Relaxed structures from a DFT study of randomly placed interstitial O atoms in Al3Nb (I4/mmm); D022 structure, 6.2 per 100 lattice sites

They can include metastable forms, forms that only their symmetry keeps from distorting, and reference structures, such as a clean host or a free molecule. Many lattices were held, and may come from another functional. Learned potentials proposed many of the starting structures, and made any amorphous part.

A periodic cell (144 Al, 48 Nb and 12 O atoms), relaxed in PBEsol with the lattice free:
204
Lattice="-7.6518 7.6843 -8.7621 3.8318 11.5473 8.7752 11.4812 3.8446 -8.763" pbc="T T T"
Nb 3.854 11.526 -17.387
Al 3.844 13.44 -15.33
Al 3.825 11.554 -13.174
Nb 5.756 9.624 -13.13
Nb 1.9 9.663 -13.114
Nb 5.752 13.447 -13.135
O 1.793 13.438 -11.178
Al 1.907 7.727 -10.954
Al 5.749 7.684 -11.004
Al -0.022 9.64 -10.977
Al 3.839 9.623 -10.992
Al 7.647 9.628 -11.008
Al 5.74 11.553 -11.002
Al -0.088 13.294 -10.985
Al 7.663 13.48 -10.975
Al 5.731 15.377 -10.994
Al 1.928 11.48 -10.894
Al 3.853 13.469 -10.913
Al 3.831 17.272 -10.93
Al 5.761 5.761 -8.859
Al 5.738 9.624 -8.93
Al 9.579 9.635 -8.855
Nb 3.845 15.34 -8.932
Al 9.575 5.765 -8.789
Nb -3.848 7.694 -8.793
Nb -0.034 7.69 -8.791
Nb 3.85 7.686 -8.81
Nb 7.677 7.709 -8.821
Al -5.726 9.617 -8.752
Al -1.927 9.605 -8.773
Al 1.903 9.605 -8.826
Nb -3.811 11.521 -8.756
Nb -0.026 11.537 -8.782
Nb 3.832 11.541 -8.792
Nb 7.657 11.552 -8.765
Al 5.758 13.467 -8.838
Nb 7.696 15.381 -8.806
Al 5.762 17.293 -8.789
Al -1.905 13.443 -8.674
Nb 3.882 19.228 -8.709
Al 1.919 13.433 -8.622
Nb 0.062 15.385 -8.498
Nb 7.669 19.256 -8.531
Al -0.052 5.781 -6.691
Al 3.882 5.782 -6.679
Al 9.599 7.629 -6.672
Al 1.916 7.736 -6.718
Al 5.742 7.661 -6.707
Al 3.761 9.615 -6.708
Al 7.672 9.617 -6.692
Al 5.776 11.567 -6.66
O 3.76 15.598 -6.745
Al 5.74 3.859 -6.609
Al 9.582 3.866 -6.607
Al -3.832 5.771 -6.592
Al 7.658 5.768 -6.641
Al -5.732 7.705 -6.56
Al -1.929 7.696 -6.603
Al -3.824 9.606 -6.582
Al -0.012 9.581 -6.638
Al 11.552 9.583 -6.621
Al -5.732 11.505 -6.551
Al -1.918 11.515 -6.583
Al 1.879 11.47 -6.617
Al 9.576 11.608 -6.62
Al -3.828 13.444 -6.56
Al 5.691 15.165 -6.617
Al 7.653 17.332 -6.569
Al 5.786 19.416 -6.559
Al 3.79 13.28 -6.471
Al 0.013 13.455 -6.512
Al 7.689 13.464 -6.538
Al -1.864 15.395 -6.503
Al 9.547 15.384 -6.53
Al 0.052 17.334 -6.515
Al 3.881 17.445 -6.486
Al 9.558 19.247 -6.525
Al 7.702 21.213 -6.519
Al 1.894 15.386 -6.413
O 1.936 5.784 -6.347
O 5.655 9.608 -6.331
O 9.637 9.697 -6.337
O 5.771 16.97 -6.344
Nb 9.536 5.798 -4.599
Nb 1.941 9.573 -4.637
Al 0.004 3.884 -4.468
Al 7.635 3.86 -4.476
Al 0.013 7.693 -4.481
Al 7.634 7.699 -4.496
Al -3.833 11.514 -4.451
Al 0.007 11.507 -4.495
Nb 5.739 1.942 -4.391
Al 3.847 3.869 -4.403
Nb -1.916 5.789 -4.439
Nb 5.732 5.788 -4.442
Al -3.828 7.695 -4.424
Al 3.848 7.711 -4.377
Al 11.466 7.685 -4.38
Nb -1.907 9.589 -4.409
Nb 13.377 9.615 -4.397
Al 11.475 11.537 -4.362
Nb 9.565 13.435 -4.356
Nb 5.723 13.453 -4.397
Al 0.014 15.399 -4.37
Al 11.466 15.387 -4.407
Nb 9.54 17.303 -4.359
Al 7.645 19.254 -4.373
Al 3.822 11.506 -4.33
Al 7.643 11.558 -4.339
Nb -1.899 13.43 -4.346
Nb 1.913 13.422 -4.309
Al 7.66 15.359 -4.316
Nb -1.905 17.324 -4.332
Nb 1.925 17.34 -4.32
Al 3.845 19.263 -4.326
Nb 1.965 5.829 -4.157
Nb 9.515 9.625 -4.16
Al 3.815 15.371 -4.241
Nb 5.735 17.33 -4.181
Nb 5.73 9.641 -4.139
O 1.912 9.639 -2.423
Al 0.006 1.975 -2.312
Al -1.997 3.85 -2.303
Al 0.03 5.887 -2.271
Al -1.897 11.517 -2.263
Al -3.818 13.349 -2.285
Al 13.342 15.408 -2.252
Al 3.813 1.932 -2.19
Al 5.693 3.81 -2.192
Al 1.983 3.908 -2.205
Al -1.963 7.681 -2.214
Al 5.742 7.727 -2.208
Al 9.549 7.717 -2.157
Al -0.008 9.428 -2.228
Al 7.645 9.73 -2.152
Al 13.353 11.53 -2.245
Al -0.009 13.542 -2.215
Al 7.671 13.452 -2.154
Al 11.496 13.467 -2.162
Al -1.884 15.406 -2.223
Al 5.752 15.394 -2.151
Al 9.577 15.377 -2.189
Al 0.007 17.313 -2.176
Al 3.82 17.335 -2.161
Al 7.662 17.323 -2.184
Al 11.469 17.309 -2.209
Al 1.901 19.246 -2.184
Al 3.906 5.783 -2.142
Al 2.008 7.634 -2.051
Al 9.604 11.543 -2.14
Al 1.934 11.566 -2.135
Al 5.722 11.568 -2.13
Al 3.83 13.466 -2.141
Al 1.917 15.397 -2.145
O -0.095 3.956 -2.013
Al 3.902 9.629 -2.015
O 0.044 11.268 -1.971
O 7.631 7.415 -1.891
O -3.834 15.248 -1.937
Al 5.745 17.318 -0.121
Al 1.948 5.77 0.03
Nb 0.016 7.704 -0.002
Al -1.91 9.608 0.001
Al 9.581 9.64 -0.012
Nb 3.824 11.549 0.048
Al -1.901 13.447 0.048
Al 1.895 13.465 0.042
Al 5.748 13.464 -0.009
Al 9.596 13.461 0.008
Al 13.412 13.493 0.004
Nb -0.021 15.386 -0.008
Nb 3.815 15.378 0.027
Nb 7.673 15.375 0.011
Nb 11.498 15.384 -0.043
Al -1.903 17.316 0.031
Al 1.887 17.313 -0.033
Nb 0.036 3.835 0.148
Nb 3.889 7.694 0.068
Al 5.786 9.628 0.087
Nb 7.67 11.571 0.057
Al 1.941 9.599 0.192
Nb 0.009 11.537 0.215
Al 5.758 15.36 2.108
Al 1.905 7.691 2.235
Al 3.853 9.623 2.232
Al 1.901 11.565 2.241
Al 5.766 11.572 2.206
Al 9.574 11.568 2.221
Al -0.031 13.468 2.221
Al 3.818 13.488 2.193
Al 7.683 13.489 2.2
Al 11.47 13.497 2.209
Al 1.892 15.39 2.189
Al -0.002 9.632 2.254
Al 3.837 7.679 4.298
Al 3.831 11.568 4.273
Al -0.016 15.395 4.324
Nb 1.915 9.61 4.424
Al 7.661 11.573 4.362
Nb 1.901 13.489 4.391
Nb 5.754 13.521 4.376
Al 3.827 9.623 6.486
Al 5.805 11.56 6.521
O 3.841 11.58 6.738

A periodic cell (144 Al, 48 Nb and 12 O atoms), relaxed in PBEsol with the lattice free:
204
Lattice="13.4362 -1.9149 -4.3532 -1.9321 5.7668 -13.1085 5.7747 13.465 4.3766" pbc="T T T"
O 11.5 3.81 -15.499
Al 9.539 3.857 -15.223
Al 7.66 5.753 -15.212
Al 11.524 5.817 -15.221
Al 9.629 7.699 -15.2
Nb 9.584 5.781 -13.159
Al 15.337 15.395 -13.186
Nb 1.897 5.788 -13.058
Nb 5.732 5.773 -13.107
Al 11.529 7.705 -13.058
Nb 5.742 9.649 -13.101
Nb 13.447 9.631 -13.096
Nb 9.595 9.651 -13.113
Al 11.518 11.532 -13.093
Al 7.68 11.558 -13.052
Al 7.659 3.854 -13.049
Al 11.518 3.853 -13.022
Al 3.819 7.701 -13.03
Al 7.663 7.703 -13.005
Al 15.353 11.539 -12.986
Nb 13.388 13.433 -13.009
O 9.602 13.446 -11.059
Al 9.586 3.851 -10.952
Al 11.523 5.774 -10.97
Al 9.605 7.687 -10.965
Al 13.44 7.68 -10.954
Al 11.544 9.595 -10.958
Al 11.514 1.943 -10.948
Al 5.749 3.856 -10.913
Al 0.05 5.772 -10.853
Al 3.808 5.764 -10.917
Al 7.662 5.769 -10.949
Al 1.917 7.7 -10.916
Al 5.737 7.682 -10.933
Al 0.01 9.617 -10.911
Al 3.824 9.616 -10.905
Al 7.659 9.601 -10.947
Al 5.764 11.525 -10.898
Al 9.603 11.477 -10.877
Al 13.439 11.525 -10.907
Al 1.922 11.568 -10.87
Al 3.904 13.465 -10.865
Al 15.331 13.488 -10.889
Al 5.762 15.423 -10.868
Al 13.451 15.409 -10.897
Al 11.528 17.334 -10.893
Al 7.613 13.477 -10.834
Al 11.595 13.468 -10.839
Al 17.268 15.333 -10.834
Al 9.61 15.47 -10.833
Nb 11.513 3.871 -8.942
Nb 7.682 7.684 -8.946
Nb 11.516 7.666 -8.913
Al 9.611 9.6 -8.863
Al 9.586 1.958 -8.756
Nb 0.014 3.837 -8.76
Nb 3.831 3.821 -8.765
Nb 7.67 3.867 -8.763
Al 5.746 5.767 -8.769
Al 9.6 5.763 -8.801
Al 13.439 5.756 -8.802
Nb 15.303 7.648 -8.779
Nb 0.027 7.689 -8.783
Nb 3.845 7.7 -8.751
Al 5.75 9.613 -8.766
Al 13.445 9.612 -8.809
Al 9.609 13.478 -8.771
Al 5.759 1.94 -8.702
Al 1.937 5.763 -8.717
Al 1.923 9.616 -8.745
Nb 3.841 11.537 -8.722
Nb 7.671 11.519 -8.698
Nb 11.534 11.523 -8.704
Nb 15.362 11.549 -8.709
Al 5.743 13.465 -8.7
Al 13.455 13.469 -8.72
Al 17.282 13.484 -8.699
Nb 3.83 15.386 -8.683
Nb 7.675 15.385 -8.695
Nb 11.528 15.404 -8.714
Nb 15.348 15.391 -8.74
Al 5.762 17.322 -8.732
Al 9.589 17.336 -8.705
O 11.767 3.777 -6.791
O 7.722 7.829 -6.762
O 11.568 7.865 -6.728
Al 9.554 0.046 -6.592
Al 7.653 1.931 -6.576
Al 1.931 3.839 -6.572
Al 5.726 3.831 -6.581
Al 9.511 3.835 -6.563
Al 3.834 5.74 -6.606
Al 7.608 5.695 -6.556
Al 0.002 5.76 -6.597
Al 15.294 5.766 -6.565
Al 1.922 7.679 -6.587
Al 3.839 9.605 -6.588
Al 15.249 9.67 -6.638
Al 1.925 11.521 -6.559
Al 9.613 11.572 -6.642
Al 7.608 13.47 -6.588
Al 11.597 13.484 -6.584
Al 15.35 13.522 -6.551
Al 9.602 15.45 -6.603
Al 3.843 1.916 -6.512
Al 11.491 1.887 -6.524
Al 11.585 5.683 -6.461
Al 9.64 7.537 -6.547
Al 5.721 7.661 -6.545
Al 13.496 7.685 -6.468
Al 7.676 9.701 -6.539
Al 11.564 9.735 -6.518
Al 5.716 11.531 -6.545
Al 13.48 11.595 -6.529
Al 17.295 11.703 -6.541
Al 3.834 13.478 -6.523
Al 5.763 15.405 -6.535
Al 13.437 15.428 -6.54
Al 7.674 17.3 -6.536
Al 13.605 3.782 -6.434
O 9.622 9.381 -6.382
O 9.613 13.499 -6.311
Nb 9.576 1.945 -4.586
Nb 5.733 5.755 -4.591
Al 3.811 7.665 -4.479
Al 7.666 0.015 -4.365
Al 11.507 0.036 -4.366
Nb 1.93 1.926 -4.376
Al 0.024 3.849 -4.423
Al 3.836 3.836 -4.387
Al 7.653 3.853 -4.393
Nb 9.591 5.754 -4.393
Nb 13.458 5.756 -4.354
Nb 5.762 9.56 -4.369
Nb 13.509 9.638 -4.366
Al 3.816 11.513 -4.382
Al 15.397 11.588 -4.357
Nb 5.752 13.46 -4.38
Nb 13.432 13.484 -4.386
Nb 17.293 13.554 -4.384
Nb 5.774 1.946 -4.302
Nb 13.45 1.914 -4.293
Al 11.528 3.841 -4.285
Nb 1.919 5.75 -4.347
Al 7.698 7.677 -4.304
Al 15.345 7.66 -4.307
Al 7.68 11.542 -4.346
Al 11.561 11.55 -4.302
Al 7.688 15.386 -4.347
Al 15.368 3.853 -4.242
Al 11.55 7.702 -4.203
Nb 9.624 9.667 -4.194
Nb 9.626 13.471 -4.135
O 9.543 1.965 -2.407
O 5.775 5.821 -2.413
Al 3.839 9.338 -2.294
O 17.032 9.284 -2.305
Al 5.611 11.52 -2.255
Al 3.864 1.916 -2.158
Al 0.03 1.977 -2.213
Al 1.971 3.802 -2.196
Al 11.533 5.785 -2.162
Al 13.467 7.697 -2.153
Al 7.716 9.639 -2.182
Al 13.433 11.605 -2.165
Al 17.307 11.713 -2.174
Al 7.708 13.491 -2.186
Al 5.793 15.412 -2.184
Al 5.762 -0.01 -2.142
Al 7.604 1.933 -2.094
Al 5.744 3.836 -2.1
Al 13.444 3.848 -2.148
Al 9.603 3.899 -2.098
Al 3.785 5.805 -2.108
Al 7.739 5.778 -2.084
Al 15.336 5.769 -2.134
Al 9.628 7.738 -2.134
Al 11.567 9.633 -2.127
Al 15.241 9.694 -2.086
O 3.599 11.128 -2.059
Al 9.699 11.568 -2.148
Al 11.528 13.502 -2.118
Al 5.843 7.756 -2.045
O 7.464 11.569 -1.928
Nb 11.541 7.7 -0.148
Al 1.93 1.934 -0.006
Nb 3.848 3.873 0.016
Nb 3.843 7.715 0.033
Al 9.625 9.646 0.038
Nb 3.92 11.632 -0.014
Nb 15.369 11.582 0.035
Al 5.777 13.513 0.04
Al 5.766 5.796 0.135
Nb 7.71 7.718 0.056
Al 5.77 9.632 0.077
Al 13.46 9.638 0.069
Nb 11.559 11.543 0.078
Al 9.627 13.473 0.058
Nb 7.729 11.546 0.228
Al 5.833 11.601 2.231
Al 9.607 11.564 2.24
Al 7.706 13.488 2.213
Al 3.869 9.415 2.319
Nb 5.747 13.499 4.171

A periodic cell (144 Al, 48 Nb and 12 O atoms), relaxed in PBEsol with the lattice free:
204
Lattice="-1.9241 -13.4208 -4.3708 13.4608 -1.9129 -4.3811 5.7595 -5.7525 13.1207" pbc="T T T"
Nb 11.543 -15.335 -8.721
Al 9.643 -15.31 -6.557
Al 11.558 -13.411 -6.563
Al 7.717 -13.423 -6.54
Al 9.625 -11.5 -6.54
Al 11.551 -9.592 -6.546
Nb 9.648 -5.744 -4.578
Al 7.697 -11.51 -4.451
Al 7.699 -15.35 -4.369
Al 11.538 -15.338 -4.398
Nb 1.911 -13.445 -4.385
Nb 5.764 -13.445 -4.381
Nb 9.627 -13.419 -4.371
Al 3.831 -11.536 -4.354
Al 11.554 -11.5 -4.411
Nb 5.752 -9.61 -4.351
Al 7.688 -7.684 -4.395
Al 11.551 -7.67 -4.392
Al 11.556 -3.821 -4.38
Nb 9.634 -9.578 -4.337
O 9.492 -5.732 -2.397
Al 13.463 -15.354 -2.266
Al 7.689 -13.487 -2.256
Al 5.703 -11.52 -2.253
Al 9.66 -11.495 -2.258
Al 13.478 -11.512 -2.278
Al 7.687 -9.531 -2.257
Al 5.78 -3.806 -2.272
Al 11.545 -17.266 -2.226
Al 5.76 -15.348 -2.168
Al 9.624 -15.348 -2.202
Al -0.001 -13.422 -2.189
Al 3.85 -13.443 -2.181
Al 11.529 -13.432 -2.238
Al 1.937 -11.522 -2.202
Al 0.012 -9.594 -2.186
Al 3.841 -9.593 -2.18
Al 11.556 -9.587 -2.209
Al 1.917 -7.67 -2.166
Al 5.749 -7.71 -2.163
Al 13.479 -7.69 -2.223
Al 3.851 -5.801 -2.214
Al 7.604 -5.815 -2.166
Al 9.713 -3.795 -2.212
Al 13.46 -3.821 -2.205
Al 7.704 -1.868 -2.231
Al 9.633 -7.722 -2.107
Al 11.609 -5.77 -2.144
O 7.654 -11.507 -1.995
O 7.83 -3.901 -2.025
O 3.757 -3.826 -1.991
Al 13.435 -13.428 -0.208
Al 1.926 -13.417 -0.055
Nb -0.005 -11.506 -0.06
Nb 3.88 -11.513 -0.06
Al 13.465 -9.595 -0.104
Al 13.466 -5.762 -0.051
Al 9.616 -17.263 -0.032
Al 13.438 -17.257 -0.044
Nb 11.54 -15.357 -0.022
Nb 3.859 -15.327 0.006
Nb 7.695 -15.349 -0.008
Al 5.775 -13.436 0.023
Al 9.6 -13.431 -0.049
Nb 11.53 -11.496 -0.031
Al 1.939 -9.596 -0.024
Al 5.756 -9.59 0.028
Al 9.595 -9.599 0.033
Nb 0.004 -7.668 -0.027
Nb 3.856 -7.652 -0.04
Nb 7.667 -7.693 -0.026
Nb 11.542 -7.689 -0.03
Al 1.923 -5.757 0.029
Al 5.766 -5.758 0.05
Nb 0.011 -3.841 -0.011
Nb 11.539 -3.837 -0.048
Nb 15.366 -3.835 -0.024
Al 1.911 -1.919 0.045
Al 5.766 -1.92 0.02
Al 9.61 -5.764 0.126
Nb 15.38 -19.1 0.243
Nb 7.671 -11.507 0.182
Nb 3.851 -3.834 0.182
Nb 7.653 -3.829 0.153
O 15.153 -15.34 1.966
O 15.256 -11.523 1.965
Al 1.921 -15.288 2.069
Al 11.406 -13.406 2.06
Al 1.942 -11.53 2.091
Al 13.371 -11.453 2.122
Al 3.854 -9.608 2.135
Al 15.664 -9.598 2.112
Al 1.942 -7.694 2.131
Al 13.419 -7.666 2.076
Al 15.332 -5.778 2.085
Al 11.532 -5.745 2.149
Al 13.497 -19.088 2.24
Al 11.516 -17.28 2.191
Al 7.649 -17.174 2.24
Al 5.751 -15.306 2.191
Al 9.613 -15.349 2.161
Al 13.305 -15.326 2.213
Al 3.851 -13.424 2.154
Al 7.704 -13.439 2.183
Al 15.479 -13.442 2.202
Al 5.778 -11.523 2.199
Al 9.554 -11.507 2.19
Al 7.671 -9.6 2.21
Al 11.37 -9.591 2.176
Al 5.769 -7.679 2.177
Al 9.569 -7.658 2.174
Al 3.849 -5.754 2.186
Al 7.682 -5.742 2.191
Al 1.921 -3.843 2.198
Al 5.77 -3.831 2.203
Al 9.604 -3.816 2.177
Al 3.839 -1.918 2.189
Al 15.397 -17.237 2.309
O 13.885 -9.487 2.274
O 13.627 -13.381 2.351
Nb 1.94 -9.626 4.144
Nb 1.917 -13.43 4.157
Nb 9.623 -13.422 4.175
Nb 9.63 -5.759 4.169
Al 3.864 -3.832 4.232
Al 3.845 -11.531 4.325
Al 7.679 -11.507 4.347
Nb 13.344 -9.652 4.349
Nb 17.275 -9.542 4.347
Al 3.86 -7.686 4.253
Al 11.526 -7.675 4.29
Nb 1.96 -5.756 4.323
Al 7.703 -3.831 4.311
Al 15.388 -19.146 4.427
Nb 5.726 -17.234 4.38
Nb 9.589 -17.224 4.387
Nb 13.438 -17.236 4.423
Al 3.833 -15.312 4.397
Al 7.67 -15.325 4.381
Al 11.511 -15.339 4.404
Nb 5.771 -13.43 4.427
Al 11.503 -11.512 4.361
Nb 5.744 -9.595 4.401
Nb 9.58 -9.575 4.439
Al 7.678 -7.683 4.351
Al 15.404 -7.616 4.426
Nb 5.802 -5.771 4.415
Nb 13.465 -5.777 4.356
Al 11.533 -19.126 4.465
Al 15.373 -15.339 4.513
Nb 13.39 -13.462 4.562
Al 15.363 -11.505 4.553
O 9.556 -5.771 6.349
O 9.596 -13.451 6.369
O 13.562 -9.176 6.446
Al 5.809 -11.511 6.547
Al 17.327 -11.521 6.544
Al 5.763 -7.658 6.545
Al 3.901 -5.748 6.463
Al 5.831 -3.797 6.473
Al 9.603 -19.151 6.604
Al 7.656 -17.269 6.579
Al 11.539 -17.256 6.576
Al 3.826 -17.231 6.618
Al 5.778 -15.374 6.577
Al 13.444 -15.353 6.595
Al 3.982 -13.434 6.65
Al 15.365 -13.444 6.592
Al 13.42 -11.629 6.58
Al 9.586 -11.458 6.639
Al 3.97 -9.635 6.613
Al 7.652 -9.575 6.566
Al 11.506 -9.606 6.567
Al 15.447 -9.59 6.611
Al 9.603 -7.73 6.634
Al 17.271 -7.608 6.616
Al 11.501 -5.695 6.628
Al 9.586 -15.415 6.653
Al 11.553 -13.466 6.659
Al 7.626 -13.446 6.656
Al 13.447 -7.376 6.657
Al 7.606 -5.749 6.662
O 3.821 -3.844 6.816
Al 13.46 -9.551 8.576
Nb 3.839 -11.518 8.718
Al 9.578 -9.57 8.746
Al 5.757 -17.263 8.763
Nb 7.681 -15.36 8.756
Nb 3.851 -15.32 8.774
Al 5.773 -13.427 8.833
Al 9.603 -13.434 8.816
Nb 7.666 -11.506 8.761
Nb 11.535 -11.491 8.768
Al 5.739 -9.581 8.773
Nb 7.639 -7.651 8.768
Nb 11.512 -7.61 8.793
Nb 15.408 -7.621 8.823
Al 5.731 -5.724 8.833
Al 9.575 -5.715 8.83
Al 7.582 -9.574 10.882
Al 9.584 -7.591 10.905
Al 5.769 -11.526 10.954
Al 5.73 -7.639 10.961
Al 7.641 -5.744 10.973
